Relaxed structures: CdGa4P4S

In CdGa4P4S, every Cd atom was replaced by Mg, Ca or Zn. Each began in the structure of CdGa4P4S, and the atoms and the lattice relaxed within its symmetry.

MgGa4P4S (R3m), relaxed in PBEsol:
{"group": "R3m", "cell": {"a": 3.862, "c": 47.938}, "sites": [["Ga", "3a", 0, 0, 0.2014], ["Ga", "3a", 0, 0, 0.4041], ["Ga", "3a", 0, 0, 0.6001], ["Ga", "3a", 0, 0, 0.8027], ["Mg", "3a", 0, 0, 0.0016], ["P", "3a", 0, 0, 0.1518], ["P", "3a", 0, 0, 0.5506], ["P", "3a", 0, 0, 0.753], ["P", "3a", 0, 0, 0.9496], ["S", "3a", 0, 0, 0.3558]]}

CaGa4P4S (R3m), unstable to distortion according to a learned potential, relaxed in PBEsol:
{"group": "R3m", "cell": {"a": 3.894, "c": 49.748}, "sites": [["Ca", "3a", 0, 0, 0.999], ["Ga", "3a", 0, 0, 0.1963], ["Ga", "3a", 0, 0, 0.404], ["Ga", "3a", 0, 0, 0.5921], ["Ga", "3a", 0, 0, 0.8001], ["P", "3a", 0, 0, 0.0549], ["P", "3a", 0, 0, 0.2442], ["P", "3a", 0, 0, 0.4519], ["P", "3a", 0, 0, 0.848], ["S", "3a", 0, 0, 0.6387]]}

MgGa4P4S (R3m), held on the lattice of CdGa4P4S, relaxed in r2SCAN:
{"group": "R3m", "cell": {"a": 3.885, "c": 48.457}, "sites": [["Ga", "3a", 0, 0, 0.2014], ["Ga", "3a", 0, 0, 0.4041], ["Ga", "3a", 0, 0, 0.6001], ["Ga", "3a", 0, 0, 0.8026], ["Mg", "3a", 0, 0, 0.0017], ["P", "3a", 0, 0, 0.1518], ["P", "3a", 0, 0, 0.5506], ["P", "3a", 0, 0, 0.753], ["P", "3a", 0, 0, 0.9497], ["S", "3a", 0, 0, 0.3558]]}

MgGa4P4S (R3m), held on the lattice of CdGa4P4S, relaxed in PBEsol:
{"group": "R3m", "cell": {"a": 3.874, "c": 48.215}, "sites": [["Ga", "3a", 0, 0, 0.1974], ["Ga", "3a", 0, 0, 0.3999], ["Ga", "3a", 0, 0, 0.5959], ["Ga", "3a", 0, 0, 0.7986], ["Mg", "3a", 0, 0, 0.9984], ["P", "3a", 0, 0, 0.0504], ["P", "3a", 0, 0, 0.2469], ["P", "3a", 0, 0, 0.4494], ["P", "3a", 0, 0, 0.8482], ["S", "3a", 0, 0, 0.6442]]}
